Relaxed structures: amorphous Al38Hf33Si29 oxynitride with 18% N

A learned potential made each cell by melting and quenching, and DFT then relaxed it at 0 K.

A cell of the glass, with its volume free (Al15Hf12N11O52Si11), relaxed in r2SCAN+rVV10:
101
Lattice="10.5799 0 0 0 10.5799 0 0 0 10.5799" pbc="T T T"
O 5.254 2.097 0.132
O 5.256 7.407 0.165
Si 1.413 2.24 0.444
O 6.37 10.06 0.381
O 0.679 0.833 0.617
Hf 8.104 4.51 0.558
O 1.364 5.83 0.63
Al 10.399 6.691 0.601
O 8.967 10.147 0.684
O 3.798 10.241 0.706
Si 5.681 5.983 0.769
Al 4.417 8.612 1.042
Hf 5.454 0.766 1.588
O 3.002 7.755 1.564
O 7.059 6.017 1.682
N 2.186 2.889 1.771
O 9.556 5.716 1.812
Hf 2.783 4.966 1.935
O 4.652 5.468 1.919
O 0.411 8.131 2.002
O 8.627 3.383 2.244
O 5.179 9.292 2.538
O 7.991 8.447 2.602
Si 1.871 7.713 2.705
O 7.012 0.664 2.854
O 6.004 3.082 2.985
Hf 9.639 9.494 3.004
O 3.798 0.899 3.051
O 9.834 0.847 3.225
Si 2.76 2.177 3.19
Al 9.472 4.684 3.219
Al 7.568 6.797 3.205
Al 7.623 2.317 3.255
O 1.817 6.162 3.259
Al 6.768 9.427 3.652
Al 3.951 9.779 3.721
N 3.424 3.724 3.777
N 2.503 8.711 4.032
O 0.102 3.76 4.139
Si 5.11 3.727 4.216
O 6.31 7.664 4.207
N 8.401 5.646 4.336
N 1.687 1.842 4.497
Al 10.164 1.955 4.513
O 10.531 8.547 4.6
Al 1.779 3.785 4.737
O 8.165 9.816 4.74
O 8.409 2.702 4.808
O 5.395 10.212 4.756
O 5.724 4.968 5.062
O 5.21 2.44 5.259
Si 1.374 8.582 5.322
Si 5.367 0.956 5.732
Al 2.156 0.957 5.999
Hf 8.219 4.533 5.971
O 1.895 4.829 6.034
Hf 5.909 7.049 6.038
O 9.916 1.021 6.14
O 1.54 9.885 6.307
O 3.861 0.574 6.358
N 1.61 7.344 6.686
Hf 8.221 9.978 6.723
O 6.564 0.798 6.785
O 4.19 8.373 6.815
Si 0.888 5.678 6.911
O 6.898 8.557 6.91
N 9.838 5.344 7.072
O 1.554 2.005 7.229
O 4.336 5.975 7.191
N 7.183 5.97 7.204
Si 3.236 7.158 7.399
O 9.614 8.576 7.409
Si 0.053 1.541 7.505
O 7.153 3.336 7.631
Al 4.088 9.921 7.623
O 9.749 2.679 8.211
Hf 5.809 4.729 8.182
O 4.73 3.035 8.348
Hf 8.647 6.927 8.349
Hf 0.814 8.931 8.364
O 1.302 5.133 8.471
O 0.085 0.297 8.594
O 2.646 9.878 8.66
O 4.922 0.305 8.794
Hf 6.559 1.741 8.817
N 8.002 0.193 8.91
Al 10.28 4.277 8.879
O 2.86 7.273 8.961
Al 2.266 5.837 9.75
Al 3.429 0.381 9.793
N 9.279 5.524 9.806
O 0.133 7.801 9.762
O 7.87 8.109 9.761
O 2.675 1.972 9.932
Al 4.056 3.13 9.94
N 6.216 4.897 10.148
Hf 9.508 1.226 10.173
Si 7.756 9.645 10.223
O 7.941 2.546 10.303
O 0.257 3.169 10.331
O 3.38 4.654 10.359

A cell of the glass, with its volume free (Al14Hf13N12O51Si11), relaxed in r2SCAN+rVV10:
101
Lattice="10.7007 0 0 0 10.7007 0 0 0 10.7007" pbc="T T T"
Hf 3.184 9.265 0.005
O 4.429 4.765 0.153
O 5.599 1.906 0.267
O 7.732 10.289 0.36
O 6.43 6.366 0.549
Si 2.983 4.618 0.726
Al 8.09 5.829 0.682
O 5.129 8.926 0.729
O 3.066 0.371 1.026
O 2.703 3.013 1.005
Al 6.85 0.971 1.099
O 8.284 2.046 1.221
O 2.058 8.292 1.379
O 0.599 1.172 1.615
Al 8.274 9.329 1.828
O 9.672 8.183 1.891
Hf 0.547 9.725 1.853
O 2.648 5.325 2.123
Al 9.687 1.539 2.162
N 8.997 5.507 2.249
Hf 4.121 1.525 2.322
N 5.754 0.329 2.4
Si 5.474 9.33 2.354
O 9.357 10.56 2.463
O 6.927 8.652 2.677
Si 9.77 6.872 2.966
O 9.771 2.95 3.155
O 0.633 6.683 3.273
Hf 2.463 7.454 3.292
O 4.225 8.773 3.275
Si 8.791 4.292 3.416
Al 3.026 4.418 3.632
O 4.178 3.094 3.711
O 7.294 3.796 3.745
N 1.339 9.394 3.713
O 3.474 0.742 4.01
O 3.78 5.918 4.127
O 8.877 7.217 4.285
O 1.679 3.717 4.458
O 0.455 0.927 4.829
O 9.534 4.584 4.878
Si 0.281 9.998 4.929
Hf 0.076 2.821 5.014
N 9.325 9.789 5.13
Al 3.891 2.039 5.325
Hf 3.088 9.914 5.328
N 2.802 7.768 5.526
O 8.572 1.857 5.582
Hf 6.919 3.253 5.643
Hf 8.035 8.234 5.721
N 5.64 1.692 5.933
Hf 4.451 6.535 5.868
O 6.261 7.323 6.039
Si 8.735 0.324 6.107
O 0.36 6.631 6.055
N 5.586 4.791 6.247
O 4.789 9.792 6.327
O 2.796 0.895 6.416
N 1.037 9.432 6.384
Si 1.418 7.743 6.485
O 3.355 3.156 6.682
N 7.382 10.183 6.748
Si 5.818 0.254 6.841
Hf 9.819 5.309 6.85
O 10.543 3.193 7.013
O 7.968 4.385 7.093
Al 6.878 5.847 7.229
N 8.504 6.971 7.387
O 9.655 0.449 7.514
Al 4.436 4.213 7.52
O 3.5 5.75 7.632
Al 2.538 1.993 7.793
O 1.539 7.625 8.163
Al 10.134 2.029 8.315
Hf 0.798 9.769 8.459
N 5.938 0.605 8.564
O 1.041 1.156 8.57
O 0.093 5.353 8.564
O 6.045 6.059 8.791
O 2.054 3.391 8.875
O 5.367 3.411 8.859
O 9.521 9.017 8.906
O 2.744 9.748 8.878
Hf 7.851 10.506 8.91
Al 2.716 6.558 8.967
Si 8.562 7.667 8.96
O 8.538 1.765 9.207
O 3.524 1.551 9.286
O 7.091 8.449 9.265
Si 5.123 1.832 9.395
Si 0.851 4.289 9.459
O 3.924 7.481 9.83
Al 5.978 4.829 10.089
Al 5.731 7.539 10.128
N 10.572 3.082 10.15
O 8.961 6.751 10.199
O 1.938 5.374 10.291
Al 8.75 2.958 10.479
O 7.645 4.289 10.521
O 0.926 10.127 10.548
Hf 1.682 1.582 10.6

A cell of the glass, with its volume free (Al15Hf12N11O52Si11), relaxed in r2SCAN+rVV10:
101
Lattice="10.7011 0 0 0 10.7011 0 0 0 10.7011" pbc="T T T"
Al 2.272 6.063 0.132
O 7.358 9.38 0.249
Al 8.943 10.158 0.229
O 2.269 10.122 0.347
Hf 3.653 0.981 0.576
O 1.504 7.536 0.849
O 5.6 0.48 0.884
O 8.552 1.07 0.923
O 1.596 1.942 0.921
N 10.266 9.208 0.947
O 3.998 2.896 0.987
Si 7.072 7.879 0.989
Hf 5.335 4.226 1.145
O 3.809 5.981 1.111
O 8.356 7.509 1.935
N 5.628 8.082 1.883
O 6.795 3.15 1.969
Hf 1.279 9.559 2.004
Si 4.628 6.816 2.322
O 3.254 0.063 2.485
Hf 7.136 1.033 2.489
Al 1.266 2.039 2.657
O 5.533 5.523 2.835
O 0.289 3.383 2.95
O 0.761 0.442 3.203
O 10.595 6.377 3.231
Si 8.977 6.793 3.205
O 7.386 9.92 3.158
Al 7.797 3.617 3.371
O 8.192 5.365 3.399
O 5.355 0.765 3.736
N 8.503 1.997 3.731
O 2.84 2.27 3.661
O 3.895 7.459 3.66
Hf 5.759 9.074 3.785
Si 3.731 0.817 3.885
O 1.241 8.736 3.856
Hf 0.609 4.705 4.307
N 2.664 4.917 4.272
O 6.779 7.469 4.394
Al 6.557 5.647 4.457
O 9.166 7.823 4.509
O 6.621 3.83 4.652
Al 0.208 7.65 4.768
Si 3.022 3.422 4.972
Al 3.548 6.317 5.026
Hf 1.102 10.441 5.199
N 3.141 0.142 5.309
Si 9.233 2.199 5.251
O 9.72 3.84 5.482
O 10.455 1.175 5.642
O 4.374 2.964 5.612
O 5.14 5.864 5.602
O 0.221 6.16 5.776
O 1.635 3.191 5.868
O 5.64 9.189 5.863
Al 6.111 2.827 6.045
O 7.7 5.745 6.03
Hf 7.839 8.086 6.191
O 0.535 8.76 6.21
O 8.025 2.144 6.364
O 2.746 6.777 6.558
O 8.413 9.892 6.58
Al 9.411 5.342 6.663
O 5.819 1.266 6.873
Al 6.122 5.737 7.041
Hf 4.547 10.406 6.96
O 6.295 3.995 7.474
N 9.301 7.122 7.512
Al 1.496 3.557 7.621
O 2.907 9.431 7.604
Hf 7.668 0.618 7.723
Hf 0.606 7.36 7.705
O 2.958 4.439 7.813
O 6.785 7.275 7.823
O 0.093 4.713 7.928
Si 3.219 5.993 7.942
O 4.804 6.12 8.281
O 6.312 10.054 8.476
O 8.332 4.857 8.833
Si 7.029 3.781 8.939
O 1.568 2.435 8.989
Al 8.375 6.723 9.111
N 2.391 6.819 9.146
N 7.537 2.24 9.228
Al 5.713 7.273 9.26
O 0.649 8.734 9.256
O 9.189 0.369 9.387
O 4.107 0.218 9.467
Hf 2.785 9.013 9.464
Al 10.112 4.789 9.643
O 4.731 8.518 9.949
O 5.974 4.299 10.032
N 10.016 6.574 10.085
Al 5.717 10.092 10.132
Si 8.864 1.865 10.161
Si 1.02 2.925 10.435
N 10.024 3.065 10.36
N 7.026 6.839 10.394
O 1.359 4.548 10.64
Si 0.106 7.931 10.658

A cell of the glass, with its volume free (Al13Hf13N11O51Si11), relaxed in r2SCAN+rVV10:
99
Lattice="10.5277 0 0 0 10.5277 0 0 0 10.5277" pbc="T T T"
O 0.901 1.453 0.143
Si 8.997 4.944 0.073
O 6.556 3.084 0.194
Al 5.909 4.764 0.231
Si 1.212 5.428 0.261
O 4.717 6.184 0.512
N 1.994 6.946 0.571
Hf 5.761 9.074 0.951
N 5.934 0.711 1.157
O 8.793 1.581 1.246
O 1.021 4.113 1.207
N 10.367 8.489 1.248
N 3.6 10.247 1.5
Al 10.503 1.332 1.597
O 8.709 4.49 1.564
O 7.771 9.46 1.843
Si 1.081 7.542 1.981
Si 4.491 1.041 2.073
O 6.138 4.972 2.058
Si 9.292 9.122 2.334
Al 4.759 6.093 2.437
O 3.671 2.392 2.465
O 3.203 5.344 2.496
O 0.354 6.3 2.695
N 5.059 8.054 2.714
O 9.92 0.072 2.828
Hf 7.373 0.868 2.751
O 1.02 1.946 2.833
Hf 2.103 3.811 2.928
Al 7.605 4.394 2.914
Al 3.47 9.17 2.943
O 1.99 8.308 3.058
O 5.358 0.925 3.514
O 7.697 2.686 3.53
O 9.241 8.382 3.795
Al 10.123 5.658 4.108
O 5.154 5.966 4.329
O 3.157 10.335 4.299
O 0.741 4.327 4.399
N 8.334 5.141 4.434
O 7.455 10.211 4.363
Hf 0.645 0.776 4.465
Al 5.623 7.699 4.495
O 3.367 3.88 4.681
Hf 4.087 1.9 4.823
Si 8.256 8.965 4.973
O 5.716 3.387 5.07
O 9.88 2.008 5.247
Si 4.678 4.668 5.228
O 2.031 1.945 5.282
O 7.26 7.671 5.277
Hf 8.001 3.061 5.606
O 10.191 6.687 5.623
O 4.695 8.583 5.644
Al 2.861 9.266 5.694
O 1.121 9.88 5.873
O 2.62 7.598 6.233
Hf 0.812 3.375 6.254
Hf 8.391 6.012 6.336
O 8.899 9.435 6.371
O 4.644 1.379 6.598
Al 1.089 6.91 6.647
O 7.606 1.496 6.709
O 9.458 4.173 6.669
N 4.335 5.164 6.795
O 7.049 4.539 7.031
O 1.429 5.25 7.005
O 3.251 9.841 7.409
Hf 4.362 7.891 7.6
Si 4.486 0.361 7.815
O 2.24 3.102 7.794
Si 5.691 5.107 7.783
O 5.792 9.805 7.796
Hf 7.742 10.44 7.778
O 0.255 1.637 7.853
O 0.675 7.998 7.948
Hf 0.662 10.159 7.865
Al 2.866 4.824 7.998
N 6.104 6.769 8.027
O 8.704 7.141 8.326
O 3.274 6.527 8.742
O 9.435 9.804 8.893
O 5.179 4.4 9.141
Si 7.311 7.032 9.151
O 7.327 1.153 9.345
N 4.196 0.949 9.357
Hf 0.878 2.838 9.369
O 2.028 4.601 9.629
O 1.56 9.704 9.582
Hf 10.274 8.041 9.698
O 9.32 3.499 9.759
N 4.245 8.574 9.942
Al 5.731 1.596 10.077
O 7.496 5.599 10.086
N 10.227 5.976 10.225
O 7.131 8.236 10.184
Al 3.162 10.119 10.222
Si 3.532 7.074 10.281
Al 8.131 2.327 10.377

A cell of the glass, with its volume free (Al15Hf12N11O52Si11), relaxed in r2SCAN+rVV10:
101
Lattice="10.7484 0 0 0 10.7484 0 0 0 10.7484" pbc="T T T"
O 2.59 8.635 0.001
N 0.79 5.579 0.076
O 1.5 2.957 0.224
Si 6.883 4.681 0.208
Si 2.039 4.518 0.262
Si 5.571 8.69 0.524
O 4.772 10.153 0.549
Al 5.298 1.179 0.656
O 9.898 1.192 0.652
O 9.567 7.096 0.75
O 6.249 6 0.787
Hf 8.994 8.991 0.943
O 1.985 0.317 1.414
O 3.877 2.021 1.359
N 6.989 8.799 1.398
O 7.536 3.745 1.476
Hf 8.101 1.698 1.585
O 4.608 7.835 1.581
O 2.747 4.622 1.705
Al 0.049 6.127 1.681
Hf 3.097 9.343 1.719
O 0.031 9.388 1.965
O 6.299 1.134 2.27
Hf 0.195 0.654 2.367
Al 3.067 3.09 2.43
Al 5.906 6.748 2.381
O 8.535 10.598 2.413
O 10.095 4.738 2.624
Al 8.353 4.624 2.786
O 7.696 6.205 2.871
O 9.62 2.163 2.988
O 0.906 6.839 3.116
Hf 6.677 9.988 3.099
O 4.576 10.139 3.082
O 5.036 5.516 3.216
O 1.58 2.329 3.406
O 2.215 9.369 3.599
O 9.14 8.222 3.743
O 3.83 3.352 4.035
N 6.416 8.02 4.013
Hf 0.317 8.681 4.019
Si 7.911 7.245 4.122
O 8.172 3.814 4.317
O 10.672 10.716 4.28
Hf 10.504 3.353 4.371
Si 4.454 4.864 4.532
Al 1.351 6.087 4.72
Hf 3.668 10.078 4.821
Al 2.66 2.358 4.956
N 3.122 5.656 5.238
O 10.583 5.19 5.264
O 5.87 10.217 5.323
O 5.765 4.475 5.477
O 8.118 6.517 5.5
O 6.709 2.032 5.601
Si 7.153 3.624 5.634
O 4.049 8.341 5.705
Al 5.831 8.365 5.688
Al 9.913 0.458 5.825
O 1.493 3.29 5.833
N 1.14 7.667 5.76
O 8.276 10.636 5.804
N 3.38 1.012 5.873
O 9.857 2.245 5.996
Si 6.851 0.523 6.219
Al 2.99 7.054 6.445
Al 9.174 5.597 6.482
O 0.364 10.602 6.84
N 8.195 4.041 6.93
O 6.238 7.771 7.236
Si 0.595 7.286 7.388
Si 9.338 2.918 7.572
O 1.75 6.005 7.561
Hf 1.751 3.937 7.717
N 6.25 0.486 7.79
Hf 4.325 1.286 7.8
O 4.406 3.368 7.826
N 9.851 6.665 7.811
Al 1.536 0.301 7.935
O 3.714 7.592 8.107
O 2.201 1.97 8.31
N 10.592 3.896 8.278
O 3.112 10.296 8.319
Si 5.311 7.314 8.445
O 1.105 8.425 8.391
N 8.989 1.563 8.508
O 5.337 5.719 8.663
Al 7.525 0.609 9.087
Si 4.679 4.315 9.112
Al 2.662 8.719 9.052
Hf 9.932 5.556 9.528
O 0.905 0.258 9.604
Al 9.977 0.629 9.721
O 3.102 4.507 9.669
O 4.37 1.44 9.81
O 5.652 8.191 9.75
O 8.738 10.052 9.936
O 8.162 4.871 10
O 5.705 3.769 10.253
Hf 2.471 1.366 10.483
O 6.966 1.258 10.639

A cell of the glass, with its volume free (Al14Hf13N12O51Si11), relaxed in r2SCAN+rVV10:
101
Lattice="10.7359 0 0 0 10.7359 0 0 0 10.7359" pbc="T T T"
O 5.67 4.41 0.003
O 9.037 9.063 0.033
Hf 5.493 6.499 0.166
Hf 0.129 8.193 0.185
N 10.267 4.401 0.265
Al 4.377 3.295 0.493
O 2.733 4.188 0.644
Si 9.105 3.258 0.782
Hf 9.54 0.065 0.955
N 1.385 6.606 1.009
O 5.612 8.455 1.14
N 0.557 9.855 1.357
Hf 7.822 8.197 1.468
O 9.824 2.03 1.645
Al 10.691 5.58 1.642
O 4.747 0.128 1.737
O 6.739 6.334 1.811
O 9.48 6.915 1.752
O 8.476 4.06 2.055
O 3.109 8.851 2.128
Si 4.713 9.28 2.182
N 4.407 2.909 2.28
O 1.659 1.899 2.372
Al 2.553 3.409 2.448
O 3.963 6.046 2.356
Al 2.562 7.14 2.363
N 8.34 9.974 2.4
Si 4.786 1.357 2.831
O 0.768 4.449 2.863
Hf 1.739 10.584 2.917
Al 0.049 2.129 3.097
Hf 7.855 5.519 3.167
O 6.185 1.114 3.654
O 1.465 7.065 3.717
N 5.133 9.037 3.823
O 3.593 0.776 3.855
Al 9.321 10.227 3.909
N 0.137 0.514 3.977
O 6.491 4.56 4.033
Hf 4.573 4.911 3.977
O 7.614 7.569 4.052
O 2.897 3.753 4.213
O 9.677 5.648 4.325
Si 0.168 4.579 4.432
O 10.267 3.073 4.524
O 2.321 9.484 4.731
Si 6.354 8.386 4.773
O 9.843 8.87 4.821
Al 3.966 10.099 4.845
O 8.557 0.839 4.93
Si 6.949 0.792 5.034
O 3.701 6.431 5.104
Hf 2.106 7.632 5.443
O 6.938 9.856 5.553
O 1.05 4.869 5.736
Hf 9.302 7.258 5.69
Hf 10.437 1.377 6.006
O 5.996 7.381 5.98
O 6.371 1.838 6.069
N 4.893 4.28 6.102
O 1.416 2.14 6.322
Hf 2.836 3.529 6.292
O 4.546 10.29 6.407
O 8.245 5.706 6.751
N 0.482 7.302 6.754
Si 5.529 2.923 6.948
Hf 4.638 6.203 7.021
O 3.541 8.06 7.304
O 0.079 10.533 7.256
O 9.222 2.451 7.38
O 2.781 5.26 7.426
N 8.694 8.408 7.406
Al 7.36 9.677 7.417
N 4.077 2.273 7.537
Al 8.599 4.143 7.525
Al 1.034 5.648 7.484
Al 10.513 8.775 7.695
Si 4.482 9.372 7.731
O 6.75 3.437 7.975
O 10.34 4.66 7.993
O 5.984 8.849 8.137
O 7.643 0.396 8.181
Hf 7.731 6.907 8.513
O 5.817 6.115 8.666
Al 0.744 0.179 8.926
Si 3.633 1.298 8.884
Al 8.668 1.529 8.901
O 3.97 10.4 8.872
O 2.024 1.277 9.092
O 8.293 4.933 9.223
O 0.713 9.112 9.207
O 1.221 5.577 9.379
O 9.792 6.853 9.506
Si 10.152 5.235 9.551
O 10.042 0.762 9.73
Al 6.949 3.775 9.711
O 4.381 1.987 10.146
O 3.606 6.45 10.219
O 7.213 7.399 10.35
N 8.089 2.527 10.377
Si 2.282 5.651 10.64
